Relaxed surfaces of Cu4Ga3NiTe8 (P-4)

Miller indices refer to the conventional cell with roughly a = 6.0 Å, c = 11.9 Å. A slab's termination, or an adsorbate's site, needn't be the most stable one. Unless it was free, the lattice is the bulk crystal's, which may come from another functional.

A (111) slab (24 Cu, 18 Ga, 6 Ni and 48 Te atoms), relaxed in r2SCAN with the first 40 atoms held:
96
Lattice="13.383 0 0 5.2851 15.9882 0 0 0 25.7567" pbc="T T F"
Te 8.75 3.827 10.597
Te 11.393 11.821 10.597
Te 10.002 7.71 10.683
Te 12.644 15.704 10.683
Ga 2.613 1.358 11.102
Cu 3.974 5.342 11.116
Ga 5.256 9.352 11.102
Cu 6.616 13.336 11.116
Te 5.994 6.843 11.557
Te 8.637 14.837 11.557
Te 4.662 2.946 11.677
Te 7.304 10.94 11.677
Ni 12.065 0.446 12.123
Cu 13.38 4.445 12.121
Ni 14.707 8.44 12.123
Cu 16.023 12.439 12.121
Te 15.342 6.035 12.533
Te 17.984 14.029 12.533
Te 13.968 2.012 12.651
Te 16.611 10.006 12.651
Ga 9.45 3.532 13.142
Cu 10.728 7.543 13.126
Ga 12.092 11.526 13.142
Cu 13.371 15.537 13.126
Te 10.116 1.027 13.618
Te 12.759 9.021 13.618
Te 11.465 5.15 13.657
Te 14.107 13.145 13.657
Cu 5.369 2.669 14.107
Ga 6.693 6.665 14.108
Cu 8.012 10.663 14.107
Ga 9.335 14.659 14.108
Te 6.107 0.277 14.569
Te 8.75 8.271 14.569
Te 7.359 4.159 14.655
Te 10.002 12.153 14.655
Cu 1.331 1.792 15.088
Ga 2.613 5.802 15.074
Cu 3.974 9.786 15.088
Ga 5.256 13.796 15.074
Te 7.513 6.77 7.487
Te 10.156 14.764 7.487
Te 6.266 2.637 7.626
Te 8.909 10.631 7.626
Cu 4.252 1.153 7.981
Cu 6.894 9.147 7.981
Ga 5.687 5.138 8.112
Ga 8.33 13.132 8.112
Te 3.229 5.775 8.554
Te 5.872 13.769 8.554
Te 2.006 2.06 8.658
Te 4.648 10.054 8.658
Cu 0.459 0.168 9.24
Cu 3.102 8.162 9.24
Te 11.568 1.116 9.589
Te 12.908 5.087 9.586
Te 14.211 9.11 9.589
Te 15.551 13.081 9.586
Cu 7.926 6.202 9.955
Cu 10.569 14.197 9.955
Ga 6.73 2.185 10.161
Ni 1.872 4.266 10.171
Ga 9.373 10.179 10.161
Ni 4.515 12.26 10.171
Cu 11.303 3.427 10.521
Cu 13.945 11.421 10.521
Ga 12.688 7.417 10.827
Ga 15.33 15.411 10.827
Te 3.354 3.289 15.569
Te 5.996 11.283 15.569
Te 4.664 7.391 15.657
Te 7.307 15.386 15.657
Cu 10.746 0.848 16.099
Ni 12.135 4.846 16.055
Cu 13.389 8.842 16.099
Ni 14.777 12.84 16.055
Te 12.643 2.471 16.369
Te 15.286 10.465 16.369
Te 14.007 6.419 16.65
Te 16.65 14.413 16.65
Ga 9.575 7.882 17.092
Ga 12.217 15.876 17.092
Cu 8.072 3.971 17.155
Cu 10.715 11.965 17.155
Te 8.85 1.563 17.607
Te 10.205 5.381 17.564
Te 11.493 9.557 17.607
Te 12.848 13.375 17.564
Ga 4.824 2.958 17.713
Cu 6.001 6.851 17.691
Ga 7.467 10.953 17.713
Cu 8.644 14.845 17.691
Te 4.906 0.564 18.703
Te 7.548 8.558 18.702
Te 6.267 4.68 18.864
Te 8.909 12.674 18.864

A (111) slab with H added as an adsorbate (24 Cu, 18 Ga, 1 H, 6 Ni and 48 Te atoms, net moment 0.5 μB), relaxed in r2SCAN with the first 48 atoms held:
97
Lattice="13.383 0 0 5.2851 15.9882 0 0 0 25.7567" pbc="T T F"
Te 7.513 6.77 6.237
Te 10.156 14.764 6.237
Te 6.266 2.637 6.376
Te 8.909 10.631 6.376
Cu 4.252 1.153 6.731
Cu 6.894 9.147 6.731
Ga 5.688 5.138 6.862
Ga 8.33 13.132 6.862
Te 3.229 5.775 7.304
Te 5.872 13.769 7.304
Te 2.006 2.06 7.408
Te 4.648 10.054 7.408
Cu 0.459 0.168 7.99
Cu 3.102 8.162 7.99
Te 11.568 1.116 8.339
Te 12.908 5.087 8.336
Te 14.211 9.11 8.339
Te 15.551 13.081 8.336
Cu 7.926 6.202 8.705
Cu 10.569 14.197 8.705
Ga 6.73 2.185 8.911
Ni 1.872 4.266 8.921
Ga 9.373 10.179 8.911
Ni 4.515 12.26 8.921
Cu 11.303 3.427 9.271
Te 8.75 3.827 9.347
Cu 13.945 11.421 9.271
Te 11.393 11.821 9.347
Te 10.002 7.71 9.433
Te 12.644 15.704 9.433
Ga 12.688 7.417 9.577
Ga 15.33 15.411 9.577
Ga 2.613 1.358 9.852
Cu 3.974 5.342 9.866
Ga 5.256 9.352 9.852
Cu 6.616 13.336 9.866
Te 5.994 6.843 10.307
Te 8.637 14.837 10.307
Te 4.662 2.946 10.427
Te 7.304 10.94 10.427
Ni 12.065 0.446 10.873
Cu 13.38 4.445 10.871
Ni 14.707 8.44 10.873
Cu 16.023 12.439 10.871
Te 15.342 6.035 11.283
Te 17.984 14.029 11.283
Te 13.968 2.012 11.401
Te 16.611 10.006 11.401
Ga 9.408 3.522 11.92
Cu 10.793 7.531 11.855
Ga 12.049 11.517 11.922
Cu 13.432 15.501 11.861
Te 11.471 5.12 12.447
Te 10.181 1.007 12.462
Te 12.808 9.012 12.474
Te 14.114 13.097 12.465
Cu 5.385 2.659 12.876
Ga 6.723 6.66 12.857
Cu 8.028 10.653 12.874
Ga 9.374 14.658 12.856
Te 6.143 0.257 13.326
Te 8.781 8.251 13.318
Te 7.361 4.162 13.484
Te 10.001 12.158 13.486
Cu 3.959 9.781 13.83
Cu 1.265 1.809 13.861
Ga 2.589 5.79 13.875
Ga 5.251 13.784 13.873
Te 3.335 3.267 14.306
Te 5.988 11.263 14.315
Te 4.66 7.388 14.389
Te 7.311 15.394 14.377
Ni 12.112 4.852 14.857
Ni 14.761 12.945 14.916
Cu 10.739 0.826 14.95
Cu 13.338 8.792 14.978
Te 12.623 2.478 15.177
Te 15.282 10.473 15.195
Te 14.01 6.386 15.477
Te 16.72 14.418 15.511
Ga 9.54 7.887 15.873
Ga 12.186 15.887 15.884
Cu 8.055 3.961 15.988
Cu 10.655 11.96 15.999
Te 8.825 1.555 16.432
Te 10.18 5.39 16.363
Cu 5.952 6.854 16.45
Te 11.448 9.558 16.439
Te 12.789 13.382 16.379
Cu 8.59 14.857 16.446
Ga 4.769 2.958 16.475
Ga 7.414 10.962 16.486
H 15.801 10.375 16.782
Te 4.856 0.568 17.468
Te 7.499 8.561 17.463
Te 6.2 4.686 17.635
Te 8.817 12.701 17.659

A (111) slab with H added as an adsorbate (24 Cu, 18 Ga, 1 H, 6 Ni and 48 Te atoms, net moment 0.2 μB), relaxed in r2SCAN with the first 48 atoms held:
97
Lattice="13.383 0 0 5.2851 15.9882 0 0 0 25.7567" pbc="T T F"
Te 7.513 6.77 6.237
Te 10.156 14.764 6.237
Te 6.266 2.637 6.376
Te 8.909 10.631 6.376
Cu 4.252 1.153 6.731
Cu 6.894 9.147 6.731
Ga 5.688 5.138 6.862
Ga 8.33 13.132 6.862
Te 3.229 5.775 7.304
Te 5.872 13.769 7.304
Te 2.006 2.06 7.408
Te 4.648 10.054 7.408
Cu 0.459 0.168 7.99
Cu 3.102 8.162 7.99
Te 11.568 1.116 8.339
Te 12.908 5.087 8.336
Te 14.211 9.11 8.339
Te 15.551 13.081 8.336
Cu 7.926 6.202 8.705
Cu 10.569 14.197 8.705
Ga 6.73 2.185 8.911
Ni 1.872 4.266 8.921
Ga 9.373 10.179 8.911
Ni 4.515 12.26 8.921
Cu 11.303 3.427 9.271
Te 8.75 3.827 9.347
Cu 13.945 11.421 9.271
Te 11.393 11.821 9.347
Te 10.002 7.71 9.433
Te 12.644 15.704 9.433
Ga 12.688 7.417 9.577
Ga 15.33 15.411 9.577
Ga 2.613 1.358 9.852
Cu 3.974 5.342 9.866
Ga 5.256 9.352 9.852
Cu 6.616 13.336 9.866
Te 5.994 6.843 10.307
Te 8.637 14.837 10.307
Te 4.662 2.946 10.427
Te 7.304 10.94 10.427
Ni 12.065 0.446 10.873
Cu 13.38 4.445 10.871
Ni 14.707 8.44 10.873
Cu 16.023 12.439 10.871
Te 15.342 6.035 11.283
Te 17.984 14.029 11.283
Te 13.968 2.012 11.401
Te 16.611 10.006 11.401
Ga 9.426 3.53 11.92
Cu 10.813 7.525 11.852
Ga 12.047 11.532 11.922
Cu 13.422 15.527 11.866
Te 10.183 1.016 12.469
Te 11.483 5.121 12.46
Te 12.833 9.02 12.466
Te 14.116 13.121 12.451
Cu 5.362 2.654 12.875
Ga 6.72 6.681 12.858
Cu 8.029 10.656 12.876
Ga 9.352 14.658 12.858
Te 6.123 0.254 13.328
Te 8.799 8.251 13.317
Te 7.339 4.172 13.457
Te 9.999 12.165 13.488
Cu 1.231 1.819 13.87
Ga 2.608 5.802 13.87
Cu 3.902 9.816 13.86
Ga 5.223 13.792 13.876
Te 3.314 3.269 14.296
Te 5.977 11.268 14.297
Te 4.665 7.413 14.379
Te 7.286 15.398 14.376
Ni 12.26 4.841 14.847
Ni 14.734 12.876 14.87
Cu 10.681 0.814 14.963
Cu 13.382 8.875 14.952
Te 12.592 2.436 15.201
Te 15.28 10.511 15.191
Te 14.078 6.469 15.489
Te 16.651 14.388 15.483
H 9.07 4.72 15.811
Ga 9.566 8.008 15.864
Ga 12.136 15.859 15.885
Cu 7.611 3.702 15.964
Cu 10.678 11.978 15.994
Te 12.806 13.387 16.394
Cu 8.559 14.847 16.443
Te 8.768 1.505 16.466
Ga 4.726 2.953 16.474
Te 10.43 5.556 16.478
Cu 5.923 6.861 16.456
Te 11.496 9.593 16.48
Ga 7.393 10.957 16.472
Te 7.504 8.551 17.449
Te 4.81 0.563 17.467
Te 8.811 12.685 17.638
Te 6.045 4.719 17.71

A (111) slab with CO added as an adsorbate (1 C, 24 Cu, 18 Ga, 6 Ni, 1 O and 48 Te atoms, net moment 0.1 μB), relaxed in r2SCAN with the first 48 atoms held:
98
Lattice="13.383 0 0 5.2851 15.9882 0 0 0 25.7567" pbc="T T F"
Te 7.513 6.77 6.237
Te 10.156 14.764 6.237
Te 6.266 2.637 6.376
Te 8.909 10.631 6.376
Cu 4.252 1.153 6.731
Cu 6.894 9.147 6.731
Ga 5.688 5.138 6.862
Ga 8.33 13.132 6.862
Te 3.229 5.775 7.304
Te 5.872 13.769 7.304
Te 2.006 2.06 7.408
Te 4.648 10.054 7.408
Cu 0.459 0.168 7.99
Cu 3.102 8.162 7.99
Te 11.568 1.116 8.339
Te 12.908 5.087 8.336
Te 14.211 9.11 8.339
Te 15.551 13.081 8.336
Cu 7.926 6.202 8.705
Cu 10.569 14.197 8.705
Ga 6.73 2.185 8.911
Ni 1.872 4.266 8.921
Ga 9.373 10.179 8.911
Ni 4.515 12.26 8.921
Cu 11.303 3.427 9.271
Te 8.75 3.827 9.347
Cu 13.945 11.421 9.271
Te 11.393 11.821 9.347
Te 10.002 7.71 9.433
Te 12.644 15.704 9.433
Ga 12.688 7.417 9.577
Ga 15.33 15.411 9.577
Ga 2.613 1.358 9.852
Cu 3.974 5.342 9.866
Ga 5.256 9.352 9.852
Cu 6.616 13.336 9.866
Te 5.994 6.843 10.307
Te 8.637 14.837 10.307
Te 4.662 2.946 10.427
Te 7.304 10.94 10.427
Ni 12.065 0.446 10.873
Cu 13.38 4.445 10.871
Ni 14.707 8.44 10.873
Cu 16.023 12.439 10.871
Te 15.342 6.035 11.283
Te 17.984 14.029 11.283
Te 13.968 2.012 11.401
Te 16.611 10.006 11.401
Ga 9.411 3.524 11.917
Cu 10.788 7.523 11.857
Ga 12.044 11.523 11.922
Cu 13.422 15.515 11.863
Te 10.18 1.007 12.46
Te 11.474 5.118 12.453
Te 12.823 9.006 12.462
Te 14.114 13.109 12.452
Cu 5.369 2.66 12.88
Ga 6.726 6.651 12.855
Cu 8.011 10.66 12.88
Ga 9.356 14.657 12.86
Te 6.128 0.257 13.321
Te 8.77 8.252 13.303
Te 7.357 4.155 13.472
Te 9.993 12.157 13.485
Cu 1.256 1.811 13.862
Ga 2.598 5.808 13.873
Cu 3.903 9.775 13.861
Ga 5.222 13.785 13.878
Te 3.321 3.276 14.31
Te 5.963 11.262 14.313
Te 4.679 7.381 14.389
Te 7.289 15.393 14.385
Cu 10.731 0.825 14.948
Ni 12.121 4.851 14.86
Ni 14.756 12.825 14.861
Cu 13.358 8.82 14.954
Te 12.614 2.474 15.189
Te 15.266 10.445 15.194
Te 14.014 6.401 15.472
Te 16.64 14.387 15.473
Ga 9.519 7.873 15.846
Ga 12.196 15.872 15.865
Cu 8.074 3.959 15.96
Cu 10.684 11.958 15.988
Te 8.819 1.552 16.431
Te 10.182 5.389 16.359
Te 11.431 9.537 16.42
Te 12.82 13.373 16.363
Cu 8.601 14.869 16.44
Ga 4.785 2.98 16.465
Ga 7.408 10.956 16.481
Cu 5.367 7.107 16.865
Te 4.873 0.584 17.449
Te 7.471 8.545 17.418
Te 6.214 4.758 17.542
Te 8.831 12.697 17.629
C 3.963 7.635 17.929
O 3.122 7.937 18.628

A (111) slab (24 Cu, 18 Ga, 6 Ni and 48 Te atoms), relaxed in r2SCAN with the first 48 atoms held:
96
Lattice="13.383 0 0 5.2851 15.9882 0 0 0 25.7567" pbc="T T F"
Te 7.513 6.77 6.237
Te 10.156 14.764 6.237
Te 6.266 2.637 6.376
Te 8.909 10.631 6.376
Cu 4.252 1.153 6.731
Cu 6.894 9.147 6.731
Ga 5.688 5.138 6.862
Ga 8.33 13.132 6.862
Te 3.229 5.775 7.304
Te 5.872 13.769 7.304
Te 2.006 2.06 7.408
Te 4.648 10.054 7.408
Cu 0.459 0.168 7.99
Cu 3.102 8.162 7.99
Te 11.568 1.116 8.339
Te 12.908 5.087 8.336
Te 14.211 9.11 8.339
Te 15.551 13.081 8.336
Cu 7.926 6.202 8.705
Cu 10.569 14.197 8.705
Ga 6.73 2.185 8.911
Ni 1.872 4.266 8.921
Ga 9.373 10.179 8.911
Ni 4.515 12.26 8.921
Cu 11.303 3.427 9.271
Te 8.75 3.827 9.347
Cu 13.945 11.421 9.271
Te 11.393 11.821 9.347
Te 10.002 7.71 9.433
Te 12.644 15.704 9.433
Ga 12.688 7.417 9.577
Ga 15.33 15.411 9.577
Ga 2.613 1.358 9.852
Cu 3.974 5.342 9.866
Ga 5.256 9.352 9.852
Cu 6.616 13.336 9.866
Te 5.994 6.843 10.307
Te 8.637 14.837 10.307
Te 4.662 2.946 10.427
Te 7.304 10.94 10.427
Ni 12.065 0.446 10.873
Cu 13.38 4.445 10.871
Ni 14.707 8.44 10.873
Cu 16.023 12.439 10.871
Te 15.342 6.035 11.283
Te 17.984 14.029 11.283
Te 13.968 2.012 11.401
Te 16.611 10.006 11.401
Ga 9.403 3.532 11.923
Cu 10.781 7.523 11.863
Ga 12.047 11.522 11.921
Cu 13.423 15.518 11.863
Te 10.18 1.013 12.458
Te 11.474 5.118 12.451
Te 12.823 9.005 12.46
Te 14.115 13.113 12.451
Cu 5.38 2.664 12.878
Ga 6.714 6.664 12.859
Cu 8.019 10.659 12.878
Ga 9.361 14.656 12.857
Te 6.129 0.258 13.323
Te 8.77 8.253 13.321
Te 7.355 4.166 13.49
Te 9.998 12.158 13.485
Cu 1.254 1.813 13.863
Ga 2.576 5.791 13.875
Cu 3.891 9.809 13.864
Ga 5.223 13.788 13.876
Te 3.328 3.269 14.305
Te 5.966 11.264 14.303
Te 4.641 7.4 14.376
Te 7.291 15.393 14.379
Cu 10.721 0.823 14.945
Ni 12.111 4.847 14.862
Cu 13.357 8.812 14.949
Ni 14.758 12.841 14.859
Te 12.612 2.468 15.184
Te 15.246 10.459 15.182
Te 14.004 6.394 15.478
Te 16.647 14.393 15.475
Ga 9.541 7.88 15.869
Ga 12.187 15.873 15.871
Cu 8.045 3.964 15.995
Cu 10.693 11.959 15.99
Te 8.813 1.552 16.427
Te 10.177 5.383 16.361
Cu 5.958 6.856 16.418
Te 11.451 9.544 16.433
Te 12.824 13.377 16.366
Cu 8.59 14.853 16.435
Ga 4.768 2.958 16.472
Ga 7.409 10.948 16.466
Te 4.857 0.561 17.455
Te 7.498 8.553 17.453
Te 6.185 4.696 17.63
Te 8.83 12.684 17.624
